Relaxed structures from a DFT study of S at the Σ5 (310)[001] symmetric tilt grain boundary in fcc Rh

They can include metastable forms and reference structures, such as a clean host or a free molecule. Learned potentials proposed many of the starting structures, and made any amorphous part.

A periodic cell (Rh152S), relaxed in r2SCAN with the first 24 atoms held:
153
Lattice="7.6012 6.0093 0 -7.6012 6.0093 0 0 0 23.541" pbc="T T T"
Rh -1.9 2.79 0.584
Rh 1.9 2.79 0.584
Rh -1.9 8.799 0.584
Rh 1.9 8.799 0.584
Rh 0 0.885 0.99
Rh -3.801 6.894 0.99
Rh 0 6.894 0.99
Rh 3.801 6.894 0.99
Rh -5.701 5.105 1.767
Rh -1.9 5.105 1.767
Rh 1.9 5.105 1.767
Rh 5.701 5.105 1.767
Rh -1.9 2.1 21.774
Rh 1.9 2.1 21.774
Rh -1.9 8.109 21.774
Rh 1.9 8.109 21.774
Rh -3.8 3.89 22.551
Rh 0 3.889 22.551
Rh 3.8 3.89 22.551
Rh 0 9.899 22.551
Rh -5.701 5.795 22.957
Rh -1.9 5.795 22.957
Rh 1.9 5.794 22.957
Rh 5.701 5.795 22.957
Rh -3.801 3.299 2.253
Rh 0 3.295 2.262
Rh 3.801 3.299 2.253
Rh -0.001 9.308 2.253
Rh -5.7 7.509 2.844
Rh -1.897 7.509 2.839
Rh 1.899 7.509 2.839
Rh 5.703 7.509 2.845
Rh -3.805 5.693 3.471
Rh -0.001 5.691 3.475
Rh 3.803 5.694 3.471
Rh -0.001 11.702 3.473
Rh -1.905 3.885 4.097
Rh 1.904 3.885 4.097
Rh -1.9 9.895 4.093
Rh 1.899 9.895 4.093
Rh 0 2.085 4.675
Rh -3.804 8.101 4.666
Rh -0.001 8.101 4.661
Rh 3.803 8.101 4.665
Rh -5.703 6.305 5.25
Rh -1.914 6.312 5.24
Rh 1.912 6.312 5.239
Rh 5.701 6.305 5.25
Rh -0.002 4.502 5.842
Rh -3.81 4.492 5.868
Rh 3.806 4.491 5.867
Rh -0.002 10.508 5.869
Rh -1.9 2.681 6.488
Rh 1.894 2.682 6.489
Rh -1.891 8.694 6.469
Rh 1.887 8.693 6.469
Rh -0.004 6.903 7.043
Rh -0.003 0.889 7.09
Rh -3.811 6.908 7.055
Rh 3.805 6.906 7.055
Rh -5.72 5.104 7.649
Rh -1.904 5.106 7.605
Rh 1.896 5.107 7.605
Rh 5.713 5.103 7.647
Rh -3.806 3.287 8.244
Rh -0.004 3.295 8.218
Rh 3.799 3.287 8.244
Rh -0.002 9.295 8.265
Rh -5.732 7.482 8.921
Rh -1.904 7.483 8.875
Rh 1.895 7.484 8.874
Rh 5.723 7.482 8.919
Rh -3.802 5.702 9.425
Rh 3.795 5.701 9.425
Rh -0.004 5.75 9.447
Rh -0.003 11.694 9.524
Rh -1.94 3.91 9.947
Rh 1.934 3.912 9.946
Rh -1.919 9.86 9.964
Rh 1.913 9.861 9.965
Rh -3.811 8.104 10.723
Rh 3.808 8.104 10.723
Rh -0.002 8.134 10.769
S -0.002 3.734 11.097
Rh -5.569 6.084 11.188
Rh 5.562 6.081 11.189
Rh -1.951 6.25 11.186
Rh 1.945 6.25 11.186
Rh -0.006 1.553 11.665
Rh -1.925 9.219 12.35
Rh 1.918 9.218 12.35
Rh -2.018 3.242 12.392
Rh 2.008 3.241 12.393
Rh -3.808 5.131 12.848
Rh 3.795 5.132 12.848
Rh -0.006 5.205 12.796
Rh -0.004 11.084 12.762
Rh -5.699 6.915 13.537
Rh 5.691 6.915 13.537
Rh -1.918 6.915 13.566
Rh 1.909 6.916 13.566
Rh -0.003 8.7 14.045
Rh -0.004 2.735 14.122
Rh -3.787 8.72 14.101
Rh 3.779 8.72 14.102
Rh -1.886 10.513 14.641
Rh 1.877 10.512 14.64
Rh -1.915 4.518 14.693
Rh 1.906 4.518 14.693
Rh -0.003 0.311 15.266
Rh -3.814 6.322 15.281
Rh -0.003 6.317 15.288
Rh 3.809 6.322 15.282
Rh -1.899 2.12 15.903
Rh 1.896 2.12 15.904
Rh -1.889 8.125 15.905
Rh 1.886 8.126 15.906
Rh -3.811 3.917 16.486
Rh -0.004 3.916 16.498
Rh 3.808 3.917 16.486
Rh -0.002 9.92 16.473
Rh -5.711 5.704 17.05
Rh -1.897 5.709 17.071
Rh 1.891 5.708 17.07
Rh 5.704 5.704 17.05
Rh -0.003 1.501 17.675
Rh -3.803 7.513 17.67
Rh -0.002 7.522 17.697
Rh 3.798 7.513 17.669
Rh -1.904 3.313 18.298
Rh 1.901 3.313 18.298
Rh -1.903 9.322 18.294
Rh 1.9 9.322 18.294
Rh -3.805 5.106 18.871
Rh -0.002 5.111 18.887
Rh 3.799 5.107 18.87
Rh -0.002 11.11 18.869
Rh -5.705 6.897 19.441
Rh -1.907 6.899 19.449
Rh 1.901 6.9 19.449
Rh 5.697 6.896 19.441
Rh -0.002 2.694 20.067
Rh -3.803 8.705 20.07
Rh -0.001 8.707 20.074
Rh 3.8 8.705 20.07
Rh -5.699 4.509 20.697
Rh -1.9 4.509 20.698
Rh 1.9 4.509 20.697
Rh 5.7 4.509 20.698
Rh -0.001 0.295 21.277
Rh -3.802 6.308 21.285
Rh -0.001 6.308 21.29
Rh 3.801 6.308 21.284

A periodic cell (Rh152S), relaxed in r2SCAN with the first 24 atoms held:
153
Lattice="7.6012 6.0093 0 -7.6012 6.0093 0 0 0 23.541" pbc="T T T"
Rh -1.9 2.79 0.584
Rh 1.9 2.79 0.584
Rh -1.9 8.799 0.584
Rh 1.9 8.799 0.584
Rh 0 0.885 0.99
Rh -3.801 6.894 0.99
Rh 0 6.894 0.99
Rh 3.801 6.894 0.99
Rh -5.701 5.105 1.767
Rh -1.9 5.105 1.767
Rh 1.9 5.105 1.767
Rh 5.701 5.105 1.767
Rh -1.9 2.1 21.774
Rh 1.9 2.1 21.774
Rh -1.9 8.109 21.774
Rh 1.9 8.109 21.774
Rh -3.8 3.89 22.551
Rh 0 3.889 22.551
Rh 3.8 3.89 22.551
Rh 0 9.899 22.551
Rh -5.701 5.795 22.957
Rh -1.9 5.795 22.957
Rh 1.9 5.794 22.957
Rh 5.701 5.795 22.957
Rh -3.801 3.301 2.25
Rh 0 3.3 2.254
Rh 3.801 3.302 2.251
Rh 0 9.307 2.259
Rh -1.899 1.501 2.839
Rh -5.7 7.511 2.839
Rh -1.902 7.513 2.841
Rh 1.905 7.513 2.841
Rh -3.802 5.696 3.469
Rh -0.001 5.702 3.464
Rh 3.8 5.696 3.469
Rh -0.001 11.703 3.472
Rh -1.901 3.891 4.091
Rh 1.899 3.89 4.091
Rh -1.902 9.898 4.095
Rh 1.9 9.898 4.095
Rh -0.001 2.097 4.654
Rh -3.806 8.109 4.665
Rh 0 8.103 4.663
Rh 3.805 8.11 4.665
Rh -5.703 6.315 5.238
Rh -1.907 6.316 5.239
Rh 1.904 6.315 5.238
Rh 5.7 6.315 5.238
Rh -0.002 4.511 5.846
Rh -3.807 4.504 5.86
Rh 3.802 4.504 5.86
Rh -0.002 10.509 5.865
Rh -1.897 2.7 6.478
Rh 1.891 2.7 6.478
Rh -1.899 8.697 6.478
Rh 1.894 8.697 6.477
Rh -0.004 0.93 7.046
Rh -3.808 6.918 7.044
Rh 3.801 6.918 7.045
Rh -0.005 6.9 7.055
Rh -5.707 5.116 7.628
Rh -1.892 5.116 7.617
Rh 1.884 5.117 7.615
Rh 5.7 5.115 7.628
Rh -3.808 3.304 8.239
Rh -0.004 3.336 8.247
Rh 3.802 3.302 8.239
Rh -0.003 9.273 8.262
Rh -1.901 1.521 8.883
Rh 1.891 1.522 8.885
Rh -1.888 7.484 8.885
Rh 1.879 7.484 8.886
Rh -3.795 5.728 9.396
Rh 3.787 5.726 9.393
Rh -0.003 11.672 9.356
Rh -0.003 5.697 9.522
Rh -2.012 3.946 9.98
Rh 2.004 3.947 9.977
Rh -1.921 9.861 9.96
Rh 1.912 9.862 9.96
Rh -3.792 8.126 10.727
Rh 3.786 8.126 10.726
Rh -0.004 2.626 10.815
Rh -0.002 8.116 10.778
Rh -5.478 6.102 11.225
Rh 5.464 6.1 11.226
Rh -1.945 6.222 11.19
Rh 1.94 6.221 11.19
S -0.009 0.557 11.375
Rh -1.977 3.234 12.383
Rh 1.972 3.236 12.382
Rh -1.923 9.216 12.357
Rh 1.916 9.217 12.357
Rh -0.006 5.11 12.739
Rh -3.774 5.098 12.886
Rh 3.762 5.098 12.888
Rh -0.003 11.069 12.954
Rh -5.655 6.921 13.608
Rh -1.894 6.898 13.558
Rh 1.884 6.898 13.558
Rh 5.647 6.919 13.608
Rh -0.003 2.72 14.06
Rh -3.786 8.704 14.099
Rh -0.002 8.665 14.068
Rh 3.779 8.704 14.097
Rh -1.891 4.492 14.669
Rh 1.881 4.492 14.668
Rh -1.91 10.496 14.675
Rh 1.903 10.496 14.675
Rh -0.003 0.333 15.304
Rh -3.783 6.31 15.305
Rh -0.003 6.286 15.283
Rh 3.778 6.31 15.304
Rh -1.899 2.116 15.92
Rh 1.897 2.116 15.921
Rh -1.887 8.11 15.913
Rh 1.886 8.109 15.913
Rh -3.803 3.901 16.493
Rh -0.002 3.9 16.496
Rh 3.8 3.901 16.493
Rh -0.002 9.915 16.481
Rh -5.703 5.699 17.064
Rh -1.9 5.69 17.067
Rh 1.895 5.69 17.067
Rh 5.697 5.7 17.064
Rh -0.002 1.501 17.692
Rh -3.799 7.507 17.683
Rh -0.002 7.501 17.68
Rh 3.795 7.506 17.682
Rh -1.903 3.305 18.31
Rh 1.9 3.305 18.31
Rh -1.901 9.314 18.298
Rh 1.898 9.314 18.299
Rh -3.803 5.098 18.874
Rh -0.002 5.096 18.88
Rh 3.799 5.097 18.875
Rh -0.002 11.105 18.873
Rh -5.703 6.892 19.448
Rh -1.904 6.892 19.448
Rh 1.898 6.892 19.448
Rh 5.697 6.892 19.449
Rh -0.002 2.692 20.079
Rh -3.801 8.7 20.075
Rh -0.002 8.698 20.07
Rh 3.798 8.701 20.075
Rh -1.902 4.506 20.703
Rh 1.902 4.506 20.703
Rh -1.9 10.514 20.699
Rh 1.9 10.514 20.698
Rh 0 0.292 21.281
Rh -3.802 6.304 21.287
Rh 0 6.304 21.284
Rh 3.801 6.304 21.287

A periodic cell (Rh152S), relaxed in r2SCAN with the first 24 atoms held:
153
Lattice="7.6012 6.0093 0 -7.6012 6.0093 0 0 0 23.541" pbc="T T T"
Rh -1.9 2.79 0.584
Rh 1.9 2.79 0.584
Rh -1.9 8.799 0.584
Rh 1.9 8.799 0.584
Rh 0 0.885 0.99
Rh -3.801 6.894 0.99
Rh 0 6.894 0.99
Rh 3.801 6.894 0.99
Rh -5.701 5.105 1.767
Rh -1.9 5.105 1.767
Rh 1.9 5.105 1.767
Rh 5.701 5.105 1.767
Rh -1.9 2.1 21.774
Rh 1.9 2.1 21.774
Rh -1.9 8.109 21.774
Rh 1.9 8.109 21.774
Rh -3.8 3.89 22.551
Rh 0 3.889 22.551
Rh 3.8 3.89 22.551
Rh 0 9.899 22.551
Rh -5.701 5.795 22.957
Rh -1.9 5.795 22.957
Rh 1.9 5.794 22.957
Rh 5.701 5.795 22.957
Rh 0 9.32 2.248
Rh -3.8 3.306 2.256
Rh 0 3.304 2.26
Rh 3.8 3.306 2.256
Rh -1.899 1.509 2.844
Rh 1.901 1.508 2.845
Rh -1.9 7.521 2.839
Rh 1.903 7.52 2.839
Rh -3.802 5.708 3.468
Rh -0.001 5.707 3.468
Rh 3.801 5.708 3.469
Rh -0.001 11.717 3.47
Rh -1.902 3.902 4.098
Rh 1.9 3.901 4.097
Rh -1.902 9.916 4.091
Rh 1.901 9.916 4.091
Rh 0 8.13 4.647
Rh 0 2.107 4.673
Rh -3.801 8.121 4.668
Rh 3.801 8.122 4.668
Rh -5.702 6.331 5.248
Rh -1.903 6.331 5.234
Rh 1.902 6.331 5.234
Rh 5.7 6.331 5.248
Rh -3.805 4.525 5.865
Rh -0.002 4.522 5.86
Rh 3.803 4.524 5.864
Rh -0.001 10.537 5.864
Rh -1.901 2.719 6.489
Rh 1.896 2.72 6.488
Rh -1.891 8.726 6.466
Rh 1.887 8.726 6.466
Rh -0.002 6.937 7.015
Rh -0.004 0.927 7.068
Rh -3.807 6.94 7.054
Rh 3.8 6.94 7.053
Rh -5.707 5.143 7.643
Rh -1.904 5.149 7.621
Rh 1.901 5.149 7.62
Rh 5.702 5.142 7.642
Rh -3.815 3.339 8.245
Rh 3.809 3.338 8.244
Rh -0.002 3.344 8.263
Rh -0.002 9.342 8.256
Rh -1.904 1.524 8.884
Rh 1.895 1.525 8.884
Rh -1.902 7.549 8.862
Rh 1.896 7.55 8.864
Rh -0.002 5.825 9.395
Rh -3.812 5.741 9.464
Rh 3.806 5.74 9.462
Rh -0.003 11.736 9.493
Rh -1.95 3.949 9.974
Rh 1.943 3.949 9.974
Rh -1.902 9.942 9.988
Rh 1.896 9.945 9.989
Rh -0.005 2.062 10.716
Rh -3.787 8.165 10.68
Rh 3.785 8.164 10.681
Rh -0.002 8.182 10.766
Rh -5.692 6.25 11.184
Rh 5.685 6.246 11.184
Rh -1.935 6.295 11.16
Rh 1.931 6.295 11.16
Rh -0.003 4.528 11.592
Rh 2.037 3.05 12.314
Rh -2.044 3.051 12.316
Rh -1.912 9.204 12.343
Rh 1.906 9.203 12.343
Rh -3.811 5.093 12.732
Rh 3.797 5.093 12.736
Rh -0.006 11.095 12.759
Rh -1.981 6.913 13.537
Rh 1.968 6.912 13.537
Rh -5.691 6.831 13.578
Rh 5.68 6.83 13.577
S -0.004 4.845 13.707
Rh -0.004 2.572 14.018
Rh -0.004 8.696 14.024
Rh -3.784 8.671 14.101
Rh 3.774 8.67 14.102
Rh -1.905 10.458 14.646
Rh 1.895 10.459 14.644
Rh -1.983 4.449 14.651
Rh 1.972 4.448 14.653
Rh -0.004 0.237 15.284
Rh -3.806 6.271 15.293
Rh 3.799 6.271 15.293
Rh -0.003 6.372 15.304
Rh -1.906 2.061 15.91
Rh 1.901 2.06 15.911
Rh -1.894 8.09 15.921
Rh 1.89 8.091 15.923
Rh -3.819 3.872 16.498
Rh -0.003 3.869 16.514
Rh 3.812 3.872 16.498
Rh -0.003 9.874 16.484
Rh -5.711 5.664 17.059
Rh -1.915 5.679 17.081
Rh 1.906 5.678 17.082
Rh 5.703 5.663 17.059
Rh -0.003 1.471 17.669
Rh -3.805 7.487 17.68
Rh -0.004 7.496 17.715
Rh 3.801 7.487 17.679
Rh -1.903 3.288 18.293
Rh 1.899 3.287 18.294
Rh -1.894 9.299 18.312
Rh 1.889 9.299 18.313
Rh -3.806 5.082 18.874
Rh -0.003 5.08 18.876
Rh 3.8 5.082 18.875
Rh -0.003 11.095 18.876
Rh -5.703 6.878 19.445
Rh 5.695 6.879 19.446
Rh -1.906 6.879 19.452
Rh 1.9 6.879 19.452
Rh -0.002 2.675 20.067
Rh -3.803 8.689 20.07
Rh -0.001 8.7 20.09
Rh 3.8 8.69 20.071
Rh -1.901 4.497 20.701
Rh 1.9 4.497 20.7
Rh -1.903 10.511 20.702
Rh 1.902 10.511 20.702
Rh -0.001 0.289 21.282
Rh -3.802 6.298 21.287
Rh 0 6.295 21.283
Rh 3.8 6.299 21.287

A periodic cell (Rh151S), relaxed in r2SCAN with the first 24 atoms held:
152
Lattice="7.6012 6.0093 0 -7.6012 6.0093 0 0 0 23.541" pbc="T T T"
Rh -1.9 2.79 0.584
Rh 1.9 2.79 0.584
Rh -1.9 8.799 0.584
Rh 1.9 8.799 0.584
Rh 0 0.885 0.99
Rh -3.801 6.894 0.99
Rh 0 6.894 0.99
Rh 3.801 6.894 0.99
Rh -5.701 5.105 1.767
Rh -1.9 5.105 1.767
Rh 1.9 5.105 1.767
Rh 5.701 5.105 1.767
Rh -1.9 2.1 21.774
Rh 1.9 2.1 21.774
Rh -1.9 8.109 21.774
Rh 1.9 8.109 21.774
Rh -3.8 3.89 22.551
Rh 0 3.889 22.551
Rh 3.8 3.89 22.551
Rh 0 9.899 22.551
Rh -5.701 5.795 22.957
Rh -1.9 5.795 22.957
Rh 1.9 5.794 22.957
Rh 5.701 5.795 22.957
Rh -3.801 3.304 2.269
Rh 0 3.304 2.27
Rh 3.801 3.302 2.274
Rh 0.001 9.311 2.273
Rh -1.9 1.511 2.856
Rh 1.901 1.509 2.857
Rh -1.899 7.519 2.858
Rh 1.902 7.519 2.857
Rh -3.801 5.707 3.486
Rh -0.002 5.707 3.487
Rh 3.798 5.707 3.487
Rh 0 11.717 3.486
Rh -1.902 3.906 4.117
Rh 1.897 3.905 4.117
Rh -1.9 9.917 4.119
Rh 1.901 9.915 4.117
Rh 0 2.111 4.692
Rh -3.802 8.123 4.695
Rh 0 8.121 4.695
Rh 3.799 8.122 4.692
Rh -5.699 6.334 5.272
Rh -1.902 6.332 5.273
Rh 1.896 6.333 5.273
Rh 5.7 6.334 5.267
Rh -3.8 4.525 5.898
Rh -0.004 4.524 5.897
Rh 3.794 4.529 5.895
Rh 0.002 10.538 5.894
Rh -1.903 2.721 6.517
Rh 1.898 2.718 6.519
Rh -1.903 8.727 6.518
Rh 1.897 8.728 6.52
Rh -0.002 0.933 7.092
Rh -3.803 6.937 7.094
Rh -0.006 6.937 7.093
Rh 3.795 6.943 7.092
Rh -5.694 5.148 7.675
Rh -1.904 5.136 7.68
Rh 1.886 5.147 7.677
Rh 5.697 5.146 7.661
Rh -3.806 3.338 8.303
Rh -0.002 3.34 8.304
Rh 3.8 3.339 8.295
Rh -0.006 9.349 8.295
Rh -1.904 1.537 8.922
Rh 1.908 1.529 8.928
Rh -1.906 7.545 8.947
Rh 1.882 7.538 8.929
Rh 3.801 5.744 9.499
Rh -0.008 11.753 9.499
Rh -3.806 5.736 9.576
Rh -0.003 5.736 9.577
Rh 1.911 3.932 10.02
Rh 1.881 9.943 10.019
Rh -1.904 9.966 10.01
Rh -1.906 3.945 10.064
Rh 0.002 2.132 10.767
Rh 3.792 8.142 10.767
S -1.902 6.211 10.902
Rh -3.833 8.214 10.853
Rh 0.026 8.213 10.853
Rh -5.734 6.257 11.203
Rh 1.928 6.256 11.203
Rh 5.698 6.263 11.198
Rh -1.903 3.135 12.381
Rh 1.887 3.184 12.367
Rh 1.907 9.195 12.367
Rh -1.903 9.315 12.357
Rh -3.869 5.027 12.767
Rh 0.06 5.026 12.768
Rh 3.782 5.124 12.763
Rh 0.005 11.134 12.762
Rh -1.906 6.837 13.105
Rh -5.702 6.887 13.56
Rh 1.891 6.889 13.559
Rh 5.695 6.86 13.57
Rh -3.788 8.69 14.015
Rh -0.019 8.692 14.016
Rh 0 2.662 14.057
Rh 3.794 8.673 14.057
Rh -1.903 4.502 14.583
Rh 1.893 4.474 14.629
Rh 1.899 10.483 14.628
Rh -1.905 10.49 14.65
Rh -3.777 6.294 15.204
Rh -0.029 6.294 15.205
Rh 0.004 0.283 15.271
Rh 3.792 6.293 15.271
Rh -1.903 8.068 15.807
Rh -1.902 2.097 15.887
Rh 1.915 2.089 15.881
Rh 1.885 8.099 15.881
Rh -3.795 3.894 16.449
Rh -0.01 3.894 16.449
Rh 3.796 3.88 16.444
Rh 0.002 9.891 16.444
Rh -5.694 5.683 17.032
Rh -1.904 5.685 17.011
Rh 1.887 5.682 17.032
Rh 5.697 5.681 17.039
Rh -3.794 7.486 17.636
Rh -0.012 7.487 17.637
Rh 0 1.489 17.658
Rh 3.795 7.499 17.658
Rh -1.902 3.3 18.278
Rh 1.899 3.293 18.273
Rh -1.901 9.294 18.254
Rh 1.899 9.303 18.273
Rh 3.791 5.088 18.842
Rh 0.005 11.098 18.842
Rh -3.8 5.089 18.85
Rh -0.005 5.089 18.85
Rh -5.701 6.887 19.429
Rh -1.904 6.885 19.423
Rh 1.893 6.887 19.428
Rh 5.697 6.888 19.43
Rh -0.001 2.686 20.058
Rh -3.802 8.69 20.05
Rh -0.003 8.691 20.051
Rh 3.798 8.694 20.059
Rh -1.9 4.502 20.688
Rh 1.899 4.502 20.686
Rh -1.901 10.507 20.67
Rh 1.901 10.51 20.687
Rh -0.001 0.286 21.267
Rh -3.801 6.299 21.271
Rh 0 6.299 21.271
Rh 3.8 6.294 21.267

A periodic cell (Rh152S), relaxed in r2SCAN with the first 24 atoms held:
153
Lattice="7.6012 6.0093 0 -7.6012 6.0093 0 0 0 23.541" pbc="T T T"
Rh -1.9 2.79 0.584
Rh 1.9 2.79 0.584
Rh -1.9 8.799 0.584
Rh 1.9 8.799 0.584
Rh 0 0.885 0.99
Rh -3.801 6.894 0.99
Rh 0 6.894 0.99
Rh 3.801 6.894 0.99
Rh -5.701 5.105 1.767
Rh -1.9 5.105 1.767
Rh 1.9 5.105 1.767
Rh 5.701 5.105 1.767
Rh -1.9 2.1 21.774
Rh 1.9 2.1 21.774
Rh -1.9 8.109 21.774
Rh 1.9 8.109 21.774
Rh -3.8 3.89 22.551
Rh 0 3.889 22.551
Rh 3.8 3.89 22.551
Rh 0 9.899 22.551
Rh -5.701 5.795 22.957
Rh -1.9 5.795 22.957
Rh 1.9 5.794 22.957
Rh 5.701 5.795 22.957
Rh -3.8 3.285 2.254
Rh 0 3.283 2.256
Rh 3.801 3.283 2.256
Rh 0 9.295 2.254
Rh -5.7 7.493 2.841
Rh -1.899 7.492 2.84
Rh 1.902 7.497 2.833
Rh 5.703 7.492 2.84
Rh -3.804 5.668 3.472
Rh -0.001 5.669 3.467
Rh 3.8 5.669 3.466
Rh 0.002 11.678 3.472
Rh -1.903 3.856 4.09
Rh 1.899 3.854 4.089
Rh -1.9 9.865 4.09
Rh 1.9 9.866 4.091
Rh -0.001 2.054 4.663
Rh -3.801 8.064 4.663
Rh -0.002 8.065 4.662
Rh 3.801 8.065 4.662
Rh -5.702 6.266 5.245
Rh -1.905 6.269 5.238
Rh 1.9 6.276 5.22
Rh 5.703 6.268 5.238
Rh -0.006 4.455 5.845
Rh 3.801 4.455 5.845
Rh -3.804 4.447 5.858
Rh 0 10.457 5.858
Rh -1.908 2.628 6.473
Rh 1.897 2.643 6.472
Rh -1.899 8.638 6.474
Rh 1.897 8.636 6.474
Rh -0.005 6.851 7.047
Rh 3.797 6.851 7.048
Rh -0.016 0.836 7.057
Rh -3.793 6.846 7.058
Rh -5.704 5.032 7.639
Rh -1.902 5.046 7.62
Rh 5.695 5.044 7.619
Rh 1.896 5.053 7.587
Rh -3.803 3.213 8.241
Rh -0.029 3.25 8.226
Rh 3.822 3.25 8.225
Rh -0.004 9.22 8.242
Rh -5.708 7.387 8.796
Rh -1.905 7.404 8.891
Rh 1.897 7.388 8.891
Rh 5.696 7.403 8.892
Rh -0.009 5.637 9.443
Rh 3.802 5.636 9.444
Rh -3.778 5.567 9.454
Rh -0.032 11.574 9.451
Rh -1.915 3.803 9.949
Rh 1.896 3.934 9.903
Rh 1.897 9.747 9.915
Rh -1.893 9.813 9.949
Rh -0.007 8.031 10.804
Rh 3.804 8.03 10.803
Rh -0.279 1.996 10.925
Rh -3.522 8.006 10.929
S 1.902 1.956 10.953
Rh -1.852 6.059 11.189
Rh 5.647 6.061 11.189
Rh 1.896 6.154 11.2
Rh -5.708 5.849 11.274
Rh 1.896 9.268 12.346
Rh -1.959 3.352 12.382
Rh 1.897 3.523 12.438
Rh -1.847 9.362 12.383
Rh -3.783 5.166 12.874
Rh -0.032 5.237 12.877
Rh 3.823 5.238 12.878
Rh -0.027 11.177 12.876
Rh -1.915 7.002 13.515
Rh 5.709 7.002 13.516
Rh -5.704 7.003 13.568
Rh 1.897 6.965 13.558
Rh -0.019 2.813 14.087
Rh -3.787 8.822 14.086
Rh 0.007 8.778 14.069
Rh 3.787 8.779 14.067
Rh -5.703 4.582 14.646
Rh -1.908 4.589 14.682
Rh 1.898 4.595 14.748
Rh 5.703 4.59 14.684
Rh -0.004 0.391 15.273
Rh -3.801 6.4 15.274
Rh -0.011 6.397 15.291
Rh 3.807 6.398 15.291
Rh -1.9 2.179 15.896
Rh 1.899 2.186 15.902
Rh -1.902 8.189 15.897
Rh 1.899 8.19 15.899
Rh -3.806 3.967 16.48
Rh -0.004 3.973 16.498
Rh 3.802 3.972 16.499
Rh 0.002 9.977 16.48
Rh -5.704 5.756 17.05
Rh -1.908 5.761 17.063
Rh 1.898 5.776 17.096
Rh 5.704 5.761 17.064
Rh -0.001 1.549 17.676
Rh -3.805 7.558 17.676
Rh -0.006 7.564 17.68
Rh 3.803 7.564 17.68
Rh -1.903 3.352 18.297
Rh 1.899 3.354 18.305
Rh -1.901 9.362 18.297
Rh 1.899 9.358 18.296
Rh -3.806 5.137 18.87
Rh -0.004 5.142 18.88
Rh 3.8 5.142 18.881
Rh 0.001 11.146 18.87
Rh -5.704 6.926 19.44
Rh -1.906 6.927 19.445
Rh 5.701 6.928 19.445
Rh 1.897 6.932 19.454
Rh -0.002 2.719 20.072
Rh -3.802 8.728 20.073
Rh -0.002 8.729 20.077
Rh 3.799 8.73 20.076
Rh -5.701 4.525 20.697
Rh -1.901 4.525 20.697
Rh 1.9 4.525 20.702
Rh 5.701 4.524 20.698
Rh 0 0.31 21.282
Rh -3.802 6.319 21.282
Rh -0.002 6.321 21.29
Rh 3.802 6.321 21.29
